Relaxed surfaces of Hf2Ge3 (Pmmn)

Miller indices refer to the conventional cell with roughly a = 3.8 Å, b = 3.8 Å, c = 12.6 Å. A slab's termination, or an adsorbate's site, needn't be the most stable one. Unless it was free, the lattice is the bulk crystal's, which may come from another functional.

A (001) slab (6 Ge and 4 Hf atoms), relaxed in r2SCAN+rVV10 with the first 3 atoms held:
10
Lattice="3.7561 0 0 0 3.7777 0 0 0 25.7342" pbc="T T F"
Hf 2.817 2.833 12.532
Ge 0.939 0.944 13.245
Ge 2.817 0.944 15.042
Ge 2.817 2.833 7.601
Hf 0.939 0.944 8.221
Ge 2.817 0.944 10.379
Ge 0.939 2.833 10.378
Hf 0.939 2.833 15.544
Hf 2.817 0.944 17.758
Ge 0.939 2.833 18.307

A (001) slab (6 Ge and 4 Hf atoms), relaxed in r2SCAN+rVV10 with the first 2 atoms held:
10
Lattice="3.7561 0 0 0 3.7777 0 0 0 25.3852" pbc="T T F"
Hf 2.817 0.944 12.708
Ge 0.939 2.833 13.202
Ge 0.939 0.944 7.648
Hf 2.817 2.833 7.874
Ge 2.817 0.944 9.968
Hf 0.939 2.833 10.482
Ge 2.817 2.833 15.146
Hf 0.939 0.944 15.598
Ge 2.817 0.944 17.839
Ge 0.939 2.833 18.06

A (112) slab (30 Ge and 20 Hf atoms), relaxed in r2SCAN+rVV10:
50
Lattice="5.3273 0 0 -0.0305 13.6164 0 0 0 26.0541" pbc="T T F"
Ge 1.327 7.357 7.349
Ge 5.273 5.243 7.719
Hf 3.926 7.78 7.902
Ge 1.318 2.075 8.027
Ge 3.946 2.107 8.017
Hf 2.584 4.688 7.998
Ge -0.003 12.474 8.045
Ge 3.888 10.436 8.309
Hf 1.246 9.84 8.581
Hf 2.665 13.155 8.595
Ge 3.99 6.247 10.016
Hf 5.294 3.58 10.242
Hf 1.303 6.831 10.151
Ge 1.313 1.054 10.514
Ge 3.977 1.081 10.543
Ge 2.625 4.103 10.543
Ge 2.679 11.403 10.6
Hf 3.955 8.848 10.93
Hf -0.017 12.148 10.905
Ge 1.28 9.353 11.195
Ge 1.317 5.293 12.443
Hf 3.973 5.801 12.646
Hf 2.666 2.502 12.706
Ge 0.003 3.114 12.938
Ge 1.332 0.018 13.041
Ge 3.965 13.599 13.013
Ge 5.294 10.503 13.116
Hf 2.631 11.114 13.348
Hf 1.323 7.815 13.408
Ge 3.98 8.324 13.612
Ge 4.017 4.263 14.859
Hf 5.314 1.469 15.149
Hf 1.341 4.768 15.124
Ge 2.618 2.214 15.454
Ge 2.672 9.514 15.511
Ge 1.32 12.535 15.512
Ge 3.983 12.563 15.54
Hf 0.002 10.037 15.812
Hf 3.994 6.785 15.903
Ge 1.307 7.369 16.038
Hf 2.632 0.461 17.459
Hf 4.051 3.777 17.473
Ge 1.409 3.18 17.745
Ge 5.299 1.143 18.01
Ge 1.351 11.51 18.037
Ge 3.979 11.541 18.027
Hf 2.713 8.929 18.056
Hf 1.371 5.836 18.152
Ge 0.024 8.373 18.335
Ge 3.97 6.26 18.705

A (111) slab (48 Ge and 32 Hf atoms), relaxed in r2SCAN+rVV10:
80
Lattice="10.6545 0 0 2.6484 12.811 0 0 0 25.4272" pbc="T T F"
Ge 9.198 0.455 7.706
Ge 1.295 0.656 7.742
Ge 10.67 10.213 8.044
Ge 5.394 10.218 8.107
Ge 1.391 5.023 8.283
Ge 6.717 5.045 8.307
Hf 2.682 10.964 8.53
Hf 8.043 10.733 8.603
Ge 9.262 8.169 8.694
Ge 3.936 8.251 8.664
Hf 9.33 5.511 8.784
Hf 3.987 5.565 8.768
Ge 10.651 2.932 8.91
Ge 5.333 3.069 9.036
Hf 6.618 7.703 9.111
Hf 11.945 7.705 9.077
Hf 7.994 2.461 9.328
Hf 2.645 2.441 9.356
Ge 4.001 0.006 9.93
Ge 6.676 0.015 9.969
Ge 4.015 12.783 10.2
Ge 11.982 12.768 10.192
Ge 2.704 9.622 10.844
Ge 8.033 9.59 10.91
Hf 5.345 10.386 10.971
Hf 10.674 10.376 10.969
Hf 1.346 5.033 11.122
Ge 4.042 4.429 11.15
Ge 9.37 4.411 11.154
Hf 6.67 5.029 11.154
Hf 3.986 7.147 11.556
Hf 9.314 7.132 11.578
Ge 11.956 7.683 11.741
Hf 5.327 1.843 11.831
Hf 10.654 1.869 11.814
Ge 6.622 7.661 11.771
Ge 2.655 2.462 12.017
Ge 7.968 2.453 12.007
Ge 9.317 12.24 12.595
Ge 6.668 12.289 12.598
Ge 3.987 12.225 12.829
Ge 11.992 12.274 12.832
Ge 5.351 9.241 13.411
Ge 10.692 9.251 13.421
Hf 8.007 9.835 13.613
Hf 2.679 9.86 13.596
Ge 1.384 4.042 13.656
Ge 6.704 4.021 13.686
Hf 9.347 4.571 13.849
Hf 4.02 4.556 13.871
Hf 6.66 6.671 14.306
Hf 11.99 6.674 14.273
Ge 3.964 7.274 14.277
Ge 9.29 7.292 14.273
Hf 2.661 1.318 14.456
Hf 7.987 1.327 14.458
Ge 10.628 2.114 14.517
Ge 5.302 2.081 14.584
Ge 6.639 11.731 15.227
Ge 9.327 11.746 15.236
Ge 4.005 11.697 15.497
Ge 11.985 11.688 15.458
Hf 10.666 9.243 16.099
Hf 5.361 9.262 16.071
Hf 1.388 4.001 16.316
Hf 6.715 3.999 16.351
Ge 2.673 8.634 16.391
Ge 8.01 8.771 16.517
Hf 9.331 6.193 16.643
Ge 9.399 3.535 16.734
Hf 4.019 6.138 16.659
Hf 10.618 0.97 16.824
Ge 4.071 3.453 16.763
Hf 5.324 0.739 16.897
Ge 6.615 6.68 17.144
Ge 11.944 6.658 17.12
Ge 2.613 1.486 17.32
Ge 7.991 1.49 17.383
Ge 6.711 11.048 17.685
Ge 9.463 11.248 17.722

A (110) slab (24 Ge and 16 Hf atoms), relaxed in r2SCAN+rVV10:
40
Lattice="5.3273 0 0 0 12.531 0 0 0 25.6543" pbc="T T F"
Ge 2.683 2.915 7.477
Hf 0.011 2.325 7.865
Ge 1.285 4.782 8.444
Ge 4.045 7.951 8.647
Ge 1.276 0 8.784
Ge 3.957 0.001 8.795
Hf 3.959 5.188 8.957
Hf 1.317 7.367 9.014
Ge 2.642 9.738 9.78
Hf 5.292 10.331 10.132
Hf 2.666 2.247 10.261
Ge 0.029 2.936 10.357
Ge 1.32 0.047 11.44
Ge 4.008 0.013 11.441
Hf 4.023 7.357 11.429
Hf 1.328 5.227 11.471
Ge 3.962 4.66 11.564
Ge 1.395 7.97 11.559
Hf 2.664 10.382 12.681
Ge 5.316 9.729 12.761
Ge 2.691 2.802 12.893
Hf 0.015 2.149 12.973
Ge 1.284 4.561 14.095
Ge 4.044 7.871 14.091
Hf 3.984 5.174 14.225
Hf 1.351 7.304 14.184
Ge 1.359 12.484 14.214
Ge 3.998 12.518 14.214
Ge 2.649 9.595 15.297
Hf 0.013 10.284 15.393
Hf 2.714 2.2 15.523
Ge 0.037 2.793 15.874
Hf 1.362 5.164 16.641
Hf 4.047 7.343 16.698
Ge 1.403 0 16.87
Ge 4.049 12.53 16.86
Ge 3.961 4.58 17.007
Ge 1.394 7.749 17.21
Hf 2.668 10.206 17.789
Ge 5.323 9.616 18.177

A (011) slab (18 Ge and 12 Hf atoms), relaxed in r2SCAN+rVV10:
30
Lattice="3.7777 0 0 0 13.0819 0 0 0 25.9434" pbc="T T F"
Ge 2.833 4.527 7.546
Ge 2.833 0.707 8.39
Hf 0.944 6.346 8.41
Ge 0.944 9.177 8.813
Hf 0.944 2.978 9.09
Hf 2.833 11.285 9.697
Ge 2.833 5.25 9.923
Ge 0.944 0.311 10.092
Hf 2.833 7.907 10.571
Ge 2.833 2.928 11.068
Ge 0.944 10.033 11.197
Hf 0.944 5.26 11.813
Ge 2.833 12.793 12.082
Ge 0.944 7.877 12.545
Hf 0.944 1.799 12.716
Hf 2.833 10.204 13.227
Ge 2.833 4.127 13.398
Ge 0.944 12.292 13.862
Hf 2.833 6.744 14.131
Ge 2.833 1.971 14.747
Ge 0.944 9.075 14.876
Hf 0.944 4.096 15.372
Ge 2.833 11.693 15.851
Ge 0.944 6.754 16.021
Hf 0.944 0.719 16.246
Hf 2.833 9.025 16.853
Ge 2.833 2.826 17.13
Hf 2.833 5.657 17.533
Ge 0.944 11.296 17.553
Ge 0.944 7.477 18.398
